Relaxed surfaces of Mg3Au6Zn (P21/m)

Miller indices refer to the conventional cell with roughly a = 7.8 Å, b = 4.7 Å, c = 10.2 Å, beta = 110.3°. A slab's termination, or an adsorbate's site, needn't be the most stable one. Unless it was free, the lattice is the bulk crystal's, which may come from another functional.

A (10-2) slab (36 Au, 18 Mg and 6 Zn atoms), relaxed in r2SCAN:
60
Lattice="4.6602 0 0 0 15.4584 0 0 0 26.9627" pbc="T T F"
Au 3.495 5.943 7.235
Au 3.495 9.568 7.393
Au 3.495 2.91 7.473
Mg 1.165 10.992 7.509
Au 3.495 12.512 7.505
Au 3.495 15.388 7.536
Mg 1.165 1.5 7.599
Mg 1.165 7.498 7.674
Zn 1.165 13.962 7.674
Au 1.165 4.53 7.827
Au 3.495 7.718 9.461
Mg 3.495 4.747 9.68
Mg 3.495 1.488 9.802
Mg 3.495 10.796 9.787
Zn 3.495 13.828 9.827
Au 1.165 9.334 9.974
Au 1.165 12.384 10.025
Au 1.165 15.353 10.056
Au 1.165 2.965 10.213
Au 1.165 6.304 10.289
Au 3.495 3.232 11.998
Au 3.495 15.311 11.968
Au 3.495 6.258 12.145
Au 3.495 9.181 12.087
Au 3.495 12.229 12.131
Mg 1.165 10.784 12.397
Mg 1.165 1.405 12.496
Mg 1.165 4.676 12.474
Zn 1.165 7.767 12.5
Au 1.165 13.817 12.686
Au 3.495 1.551 14.277
Zn 3.495 7.601 14.463
Mg 3.495 10.692 14.489
Mg 3.495 13.963 14.467
Mg 3.495 4.584 14.566
Au 1.165 3.139 14.831
Au 1.165 9.11 14.818
Au 1.165 6.187 14.876
Au 1.165 0.057 14.994
Au 1.165 12.136 14.965
Au 3.495 9.064 16.674
Au 3.495 12.403 16.75
Au 3.495 0.015 16.907
Au 3.495 2.984 16.938
Au 3.495 6.034 16.989
Zn 1.165 1.54 17.136
Mg 1.165 4.572 17.176
Mg 1.165 13.88 17.16
Mg 1.165 10.621 17.283
Au 1.165 7.65 17.502
Au 3.495 10.838 19.136
Zn 3.495 1.406 19.288
Mg 3.495 7.87 19.289
Mg 3.495 13.868 19.364
Au 1.165 15.439 19.427
Au 1.165 2.856 19.457
Mg 3.495 4.376 19.453
Au 1.165 12.458 19.49
Au 1.165 5.8 19.569
Au 1.165 9.425 19.728

A (10-2) slab (36 Au, 18 Mg and 6 Zn atoms), relaxed in r2SCAN:
60
Lattice="4.6602 0 0 0 15.4584 0 0 0 26.991" pbc="T T F"
Mg 3.495 13.795 7.337
Mg 3.495 1.769 7.404
Au 3.495 4.71 7.385
Mg 3.495 7.652 7.408
Zn 3.495 10.663 7.458
Au 1.165 9.244 7.624
Au 1.165 3.221 7.733
Au 1.165 6.234 7.741
Au 1.165 12.156 7.679
Au 1.165 15.418 7.705
Au 3.495 0.086 9.542
Au 3.495 12.24 9.575
Au 3.495 9.181 9.806
Au 3.495 3.154 9.939
Au 3.495 6.171 9.926
Mg 1.165 1.595 9.969
Mg 1.165 7.769 10.037
Mg 1.165 13.779 10.039
Zn 1.165 4.676 10.069
Au 1.165 10.786 10.384
Au 3.495 13.969 11.889
Mg 3.495 10.967 12.107
Mg 3.495 1.462 12.17
Zn 3.495 4.552 12.166
Mg 3.495 7.672 12.207
Au 1.165 0.081 12.448
Au 1.165 3.091 12.368
Au 1.165 6.05 12.404
Au 1.165 9.091 12.616
Au 1.165 12.542 12.649
Au 3.495 5.972 14.342
Au 3.495 9.422 14.375
Au 3.495 2.975 14.543
Au 3.495 12.464 14.587
Au 3.495 15.423 14.623
Mg 1.165 1.594 14.821
Mg 1.165 10.842 14.784
Zn 1.165 13.962 14.825
Mg 1.165 7.547 14.884
Au 1.165 4.545 15.102
Au 3.495 7.728 16.607
Zn 3.495 13.838 16.922
Mg 3.495 1.461 17.022
Mg 3.495 4.735 16.952
Mg 3.495 10.745 16.954
Au 1.165 12.343 17.065
Au 1.165 15.36 17.052
Au 1.165 9.333 17.185
Au 1.165 2.97 17.449
Au 1.165 6.273 17.416
Au 3.495 12.28 19.25
Au 3.495 3.096 19.286
Au 3.495 6.358 19.312
Au 3.495 15.293 19.258
Au 3.495 9.27 19.367
Zn 1.165 7.851 19.533
Mg 1.165 1.287 19.587
Mg 1.165 10.861 19.583
Au 1.165 13.804 19.606
Mg 1.165 4.719 19.654

A (10-1) slab (24 Au, 12 Mg and 4 Zn atoms), relaxed in r2SCAN:
40
Lattice="4.6602 0 0 0 10.4043 0 0 0 28.424" pbc="T T F"
Au 1.165 6.907 7.378
Au 3.495 5.3 7.605
Mg 1.165 4.09 8.291
Au 1.165 9.53 8.374
Mg 3.495 7.99 8.477
Au 3.495 2.673 8.905
Zn 1.165 1.434 9.603
Au 3.495 0.02 9.985
Au 1.165 6.456 10.123
Mg 3.495 5.033 10.308
Mg 1.165 9.127 11.05
Au 1.165 3.631 11.197
Au 3.495 7.696 11.275
Zn 3.495 2.166 11.629
Au 1.165 1.072 12.57
Mg 1.165 6.118 12.744
Au 3.495 4.444 12.915
Mg 3.495 9.931 12.989
Au 1.165 8.853 13.949
Au 3.495 7.137 14.051
Au 1.165 3.624 14.373
Au 3.495 1.908 14.475
Mg 1.165 0.83 15.435
Au 1.165 6.317 15.509
Mg 3.495 4.643 15.68
Au 3.495 9.689 15.854
Zn 1.165 8.595 16.795
Au 1.165 3.065 17.149
Au 3.495 7.13 17.227
Mg 3.495 1.633 17.374
Mg 1.165 5.728 18.117
Au 3.495 4.304 18.301
Au 1.165 0.336 18.439
Zn 3.495 9.327 18.821
Au 1.165 8.088 19.519
Mg 1.165 2.771 19.947
Au 3.495 1.231 20.05
Mg 3.495 6.671 20.133
Au 1.165 5.461 20.819
Au 3.495 3.854 21.046

A (010) slab (36 Au, 18 Mg and 6 Zn atoms), relaxed in r2SCAN:
60
Lattice="7.8113 0 0 -3.3503 9.3994 0 0 0 25.9705" pbc="T T F"
Mg 0.455 2.071 7.044
Au 3.088 1.233 7.075
Mg 5.416 5.779 7.057
Au 5.568 2.959 7.152
Zn 2.9 3.846 7.199
Au -0.098 7.779 7.154
Au -2.783 8.623 7.191
Mg 2.319 9.371 7.244
Au 0.274 4.819 7.262
Au 2.692 6.486 7.272
Au 7.403 0.844 9.437
Au 4.654 1.536 9.507
Au 1.837 2.799 9.537
Mg -0.922 3.626 9.467
Au 4.228 4.587 9.514
Au -1.14 6.397 9.487
Mg 4.064 7.396 9.467
Au 1.425 8.055 9.542
Mg -1.133 9.332 9.458
Zn 1.587 5.443 9.569
Mg 5.63 0.087 11.815
Au 3.02 1.312 11.833
Mg 0.388 2.034 11.828
Au 5.55 3.014 11.797
Zn 2.88 3.936 11.834
Au 0.234 4.835 11.838
Mg 5.395 5.787 11.828
Au 2.666 6.602 11.829
Au -0.21 7.827 11.833
Au -2.907 8.647 11.786
Au 4.672 1.572 14.137
Au 1.795 2.798 14.141
Mg -0.934 3.612 14.142
Au 4.227 4.565 14.133
Zn 1.581 5.464 14.136
Mg 4.073 7.366 14.142
Au 1.441 8.088 14.138
Au 7.368 0.753 14.184
Au -1.089 6.385 14.173
Mg -1.169 9.313 14.156
Au 3.036 1.344 16.428
Zn 2.874 3.957 16.402
Au 2.624 6.601 16.434
Mg 5.594 0.068 16.513
Mg 0.397 2.004 16.504
Au 5.601 3.002 16.484
Au 0.233 4.812 16.456
Mg 5.384 5.773 16.504
Au -0.192 7.864 16.464
Au -2.942 8.556 16.533
Mg 2.142 0.029 18.727
Au 1.77 2.914 18.698
Au 4.187 4.581 18.709
Au 7.244 0.776 18.779
Au 4.559 1.621 18.816
Zn 1.561 5.553 18.772
Au -1.107 6.441 18.818
Mg -0.955 3.62 18.913
Mg 4.006 7.329 18.926
Au 1.373 8.166 18.895

A (001) slab (24 Au, 12 Mg and 4 Zn atoms), relaxed in r2SCAN with the first 22 atoms held:
40
Lattice="4.6602 0 0 0 7.8113 0 0 0 32.9095" pbc="T T F"
Mg 1.165 7.398 11.516
Au 3.495 3.156 11.986
Au 1.165 4.772 12.238
Au 3.495 0.449 12.773
Mg 1.165 2.183 13.477
Mg 3.495 5.628 13.63
Au 1.165 7.362 14.335
Au 3.495 3.039 14.87
Au 1.165 4.655 15.122
Mg 3.495 0.414 15.591
Au 1.165 1.842 16.35
Au 3.495 5.557 16.559
Mg 1.165 6.89 17.185
Zn 3.495 2.881 17.494
Au 1.165 4.212 18.12
Au 3.495 0.249 18.387
Zn 1.165 1.58 19.013
Mg 3.495 5.382 19.323
Au 1.165 6.716 19.948
Au 3.495 2.619 20.157
Mg 1.165 4.048 20.916
Au 3.495 7.617 21.386
Au 3.495 1.042 7.45
Mg 1.165 2.46 7.795
Zn 3.495 6.333 8.206
Au 3.495 3.751 8.72
Au 1.165 7.561 8.72
Zn 1.165 4.954 9.469
Mg 3.495 1.013 10.053
Au 1.165 2.368 10.528
Au 3.495 5.912 10.816
Au 1.165 1.421 21.597
Au 3.495 4.867 22.144
Mg 1.165 6.698 22.812
Mg 3.495 2.23 23.107
Au 1.165 4.022 23.779
Au 1.165 1.358 24.46
Mg 3.495 5.062 24.918
Au 3.495 7.81 24.931
Au 1.165 6.411 25.44

A (31-1) slab (60 Au, 30 Mg and 10 Zn atoms), relaxed in r2SCAN:
100
Lattice="11.0132 0 0 -2.7211 13.7009 0 0 0 23.8498" pbc="T T F"
Mg 3.625 0.732 7.245
Au 1.281 2.387 7.35
Mg 1.344 5.144 7.302
Mg 4.69 6.481 7.252
Au 4.627 9.273 7.305
Au 8.463 10.37 7.275
Au 5.992 11.737 7.282
Mg 6.33 2.321 7.374
Mg 9.584 3.488 7.402
Au 7.144 4.989 7.356
Au 2.073 7.908 7.363
Zn -0.283 9.06 7.369
Au 3.832 3.585 7.528
Au -1.16 6.404 7.473
Au 7.139 7.832 7.511
Zn 2.382 10.647 7.463
Au 3.373 13.177 7.497
Au 8.595 0.828 7.627
Mg -2.562 13.173 7.586
Au -0.026 11.731 7.652
Mg 6.586 9.95 9.337
Au 3.094 5.806 9.356
Au 2.115 0.247 9.464
Au 10.611 1.614 9.467
Mg 5.515 4.362 9.53
Au 9.11 8.507 9.528
Mg 0.55 7.126 9.588
Zn 1.688 12.631 9.583
Au 7.987 3.025 9.653
Mg 8.258 5.884 9.665
Mg 3.338 8.629 9.677
Au 4.047 11.338 9.682
Au 4.694 1.688 9.803
Au -0.328 4.504 9.754
Au 0.914 9.976 9.792
Zn 7.061 0.439 9.886
Mg 2.18 3.088 9.879
Au 5.663 7.128 9.912
Au -1.873 11.382 9.946
Au 6.658 12.771 9.927
Au 5.089 9.428 11.644
Au 1.597 5.284 11.738
Mg -2.419 13.62 11.741
Au 4.064 3.855 11.81
Au -1.074 6.664 11.831
Mg 7.497 8.036 11.761
Au 8.713 1.284 11.899
Zn 6.346 2.535 11.852
Mg -0.871 9.534 11.897
Au 0.087 12.145 11.853
Au 0.284 2.722 12.04
Zn 9.016 4.043 11.998
Au 6.649 5.293 11.951
Au 1.54 8.133 11.997
Mg 2.498 10.744 11.953
Au 2.701 13.614 12.019
Au 2.751 1.293 12.111
Mg 4.046 6.658 12.109
Mg 5.143 12.242 12.089
Au 7.551 10.85 12.205
Au 5.982 7.507 13.923
Au 3.5 8.896 13.903
Au 6.978 13.15 13.938
Mg 2.168 3.489 13.971
Au -0.346 4.889 14.046
Zn 8.3 6.139 13.964
Au 4.676 2.073 14.096
Au 0.713 10.302 14.058
Mg 7.103 0.693 14.185
Au 7.374 3.552 14.197
Au 8.594 8.94 14.168
Mg -1.711 11.65 14.173
Mg 9.846 2.215 14.32
Zn -0.061 7.647 14.267
Au 3.53 11.771 14.322
Mg 1.077 13.152 14.262
Au 4.751 4.963 14.383
Au 2.233 6.33 14.386
Au 1.254 0.771 14.494
Mg 6.054 10.328 14.513
Au 6.766 5.749 16.223
Au 1.653 8.547 16.198
Au 0.516 2.993 16.322
Mg 4.189 7.105 16.264
Au 5.502 12.446 16.339
Au 5.509 0.173 16.377
Mg 5.778 3.09 16.448
Au 9.267 7.101 16.353
Zn -0.754 9.631 16.387
Mg 3.004 1.433 16.548
Au 8.218 1.589 16.494
Au 3.067 4.19 16.5
Mg 9.031 4.257 16.476
Au 8.013 11.006 16.545
Zn 1.91 11.218 16.48
Au -0.446 12.37 16.487
Mg 10.671 0.096 16.598
Mg 0.723 5.845 16.605
Au 6.648 8.541 16.567
Au 4.177 9.908 16.575

A (20-1) slab (36 Au, 18 Mg and 6 Zn atoms), relaxed in r2SCAN with the first 23 atoms held:
60
Lattice="4.6602 0 0 0 18.8316 0 0 0 26.4745" pbc="T T F"
Au 1.165 14.025 11.059
Mg 3.495 7.127 11.315
Au 3.495 9.938 11.517
Au 1.165 16.992 11.678
Au 1.165 1.032 11.965
Mg 3.495 12.755 12.156
Zn 1.165 3.642 12.277
Au 3.495 15.504 12.493
Au 1.165 6.285 12.696
Mg 3.495 18.423 12.737
Au 3.495 2.439 13.248
Mg 1.165 9.133 13.206
Au 1.165 12.053 13.45
Zn 3.495 5.082 13.666
Mg 1.165 14.801 13.788
Au 3.495 7.693 13.978
Au 3.495 10.564 14.266
Au 1.165 17.618 14.427
Mg 1.165 1.598 14.629
Au 3.495 13.532 14.885
Au 1.165 4.379 14.958
Mg 3.495 16.313 15.214
Au 3.495 0.292 15.416
Au 1.165 5.004 7.536
Au 1.165 7.892 7.848
Au 1.165 10.683 8.085
Mg 3.495 3.608 8.315
Zn 1.165 13.26 8.515
Au 3.495 6.409 8.585
Mg 3.495 9.272 8.713
Au 1.165 15.888 8.975
Au 3.495 12.105 9.25
Zn 3.495 14.727 9.346
Mg 1.165 18.73 9.36
Au 1.165 2.78 9.524
Au 3.495 17.291 9.91
Mg 1.165 5.605 10.038
Au 3.495 1.299 10.128
Au 1.165 8.434 10.604
Mg 1.165 11.236 10.713
Au 3.495 4.281 11.009
Au 1.165 7.452 15.722
Au 1.165 10.345 15.858
Mg 3.495 3.097 15.987
Au 3.495 5.895 16.281
Zn 1.165 12.908 16.375
Mg 3.495 8.835 16.54
Au 1.165 15.511 16.691
Mg 1.165 18.344 17.244
Au 3.495 11.75 17.255
Au 1.165 2.391 17.447
Zn 3.495 14.361 17.447
Mg 1.165 5.15 17.693
Au 3.495 16.938 17.839
Au 3.495 0.922 18.128
Mg 1.165 10.705 18.511
Au 3.495 3.828 18.556
Au 1.165 7.788 18.684
Mg 3.495 6.547 19.137
Au 3.495 9.363 19.112
